Relaxed surfaces of Nb2O3I4 (C2/c)

Miller indices refer to the conventional cell with roughly a = 17.6 Å, b = 3.9 Å, c = 14.8 Å, beta = 99.3°. A slab's termination, or an adsorbate's site, needn't be the most stable one. Unless it was free, the lattice is the bulk crystal's, which may come from another functional.

A (100) slab (16 I, 8 Nb and 12 O atoms), relaxed in r2SCAN+D4:
36
Lattice="3.9143 0 0 0 14.6606 0 0 0 30.49" pbc="T T F"
I 0.02 0.864 7.392
I 3.894 8.194 7.392
I 0.045 4.475 9.071
I 3.869 11.805 9.071
Nb 3.742 1.656 9.944
O 1.947 1.822 9.949
Nb 0.172 8.986 9.944
O 1.967 9.152 9.949
O 0 7.322 10.824
O 3.914 14.653 10.824
O 1.948 5.489 11.701
Nb 3.743 5.657 11.701
O 1.966 12.82 11.701
Nb 0.171 12.987 11.701
I 0.045 2.839 12.571
I 3.869 10.169 12.571
I 0.024 6.457 14.253
I 3.89 13.787 14.253
I 1.981 2.853 16.237
I 1.933 10.183 16.237
I 2.002 6.471 17.919
I 1.912 13.802 17.919
Nb 1.786 3.653 18.789
O 3.905 3.821 18.789
Nb 2.128 10.983 18.789
O 0.009 11.151 18.789
O 1.958 1.988 19.666
O 1.957 9.318 19.666
O 0.01 0.158 20.541
Nb 2.129 0.324 20.546
O 3.904 7.488 20.541
Nb 1.785 7.654 20.546
I 2.002 4.835 21.419
I 1.912 12.165 21.419
I 1.937 1.116 23.098
I 1.977 8.446 23.098

A (40-1) slab (24 I, 12 Nb and 18 O atoms), relaxed in r2SCAN+D4:
54
Lattice="3.9143 0 0 1.9571 28.7351 0 0 0 32.0599" pbc="T T F"
I 3.929 1.835 7.276
I 3.894 8.852 9.468
I 1.934 24.656 9.801
Nb 3.741 1.747 9.944
O 1.944 1.906 10.011
I 3.952 4.712 9.988
O 5.862 28.642 10.295
O 3.927 26.944 11.144
Nb 2.098 26.952 11.142
I 3.941 15.91 11.883
Nb 4.088 8.81 12.138
O 1.97 8.972 12.193
I 3.878 11.779 12.222
O 3.92 6.96 12.477
I 3.953 2.165 12.828
O 1.947 4.964 12.797
Nb 3.743 5.109 12.843
I 1.934 26.855 13.786
I 3.9 22.901 14.292
Nb 3.749 15.811 14.555
O 1.953 15.97 14.614
I 3.963 18.778 14.638
O 3.917 13.947 14.818
I 3.872 9.135 14.994
O 1.97 11.929 15.035
Nb 4.089 12.084 15.093
I 3.936 5.078 15.52
I 1.978 1.061 16.541
Nb 4.089 22.791 16.965
O 1.97 22.947 17.022
I 3.872 25.74 17.066
O 3.917 20.928 17.239
I 3.963 16.097 17.418
O 1.953 18.905 17.442
Nb 3.749 19.064 17.501
I 3.899 11.976 17.765
I 1.932 8.02 18.275
Nb 1.785 1.029 19.219
I 1.995 3.973 19.234
O 3.904 1.175 19.265
O 3.919 27.914 19.584
I 3.878 23.095 19.836
O 1.97 25.901 19.868
Nb 4.088 26.063 19.922
I 3.941 18.964 20.173
Nb 2.096 7.922 20.919
O 3.925 7.93 20.918
O 1.945 6.232 21.767
I 1.994 1.427 22.074
O 3.899 4.232 22.051
Nb 1.783 4.391 22.118
I 1.932 10.217 22.261
I 3.894 26.02 22.592
I 1.97 4.303 24.786

A (201) slab (16 I, 8 Nb and 12 O atoms), relaxed in r2SCAN+D4:
36
Lattice="3.9143 0 0 -1.9571 18.8426 0 0 0 31.9759" pbc="T T F"
I 0.024 1.025 7.009
Nb -0.141 1.526 9.621
O 1.944 1.547 9.6
I 0.023 4 10.593
I 1.917 15.571 10.596
I 1.936 11.569 10.771
O 0.006 0.11 10.858
Nb -1.784 17.854 12.381
O 0.012 17.7 12.455
O 0.01 13.6 12.595
Nb 2.129 13.452 12.665
I 2.004 9.001 14.062
O 1.959 12.378 14.214
I -0.02 0.853 14.321
I 1.982 5.019 14.344
I 1.915 15.726 14.432
Nb 1.791 11.321 15.771
O -0.005 11.171 15.852
O -0.005 7.093 16.124
Nb 1.791 6.943 16.205
I 1.915 2.538 17.544
I 1.982 13.245 17.632
I -0.02 17.411 17.655
O 1.959 5.887 17.762
I 2.004 9.264 17.914
Nb 2.129 4.812 19.311
O 0.01 4.664 19.381
O 0.012 0.565 19.521
Nb 2.131 0.41 19.595
O 0.006 18.154 21.118
I 1.936 6.695 21.205
I 1.917 2.694 21.38
I 0.023 14.265 21.383
Nb -0.141 16.738 22.355
O 1.944 16.718 22.376
I 0.024 17.239 24.967

A (20-1) slab (16 I, 8 Nb and 12 O atoms), relaxed in r2SCAN+D4:
36
Lattice="3.9143 0 0 1.9571 15.458 0 0 0 33.476" pbc="T T F"
I 3.931 14.874 8.016
I 3.895 8.463 8.565
O 3.907 12.093 10.276
Nb 3.743 13.952 10.52
O 1.973 10.215 10.557
Nb 4.058 10.224 10.557
O 1.946 14.08 10.633
I 1.996 1.291 11.496
I 1.942 5.398 12.293
I 3.895 9.306 13.039
I 3.954 13.437 13.39
O 3.905 0.641 14.243
Nb 1.786 0.765 14.333
O 1.963 2.637 14.56
Nb 2.134 4.502 14.809
O 3.93 4.636 14.911
I 1.921 7.266 15.841
I 1.979 11.277 16.609
I 3.937 15.359 16.867
I 1.921 3.912 17.635
O 3.93 6.542 18.565
Nb 2.134 6.676 18.667
O 1.963 8.541 18.916
Nb 1.786 10.412 19.143
O 3.905 10.537 19.233
I 1.997 13.199 20.086
I 3.895 1.872 20.437
I 1.942 5.78 21.183
I 1.996 9.887 21.98
O 3.903 12.556 22.843
Nb 0.144 0.954 22.919
O 1.973 0.963 22.919
Nb 1.786 12.684 22.956
O 1.95 14.543 23.2
I 3.895 2.715 24.911
I 1.974 11.762 25.46
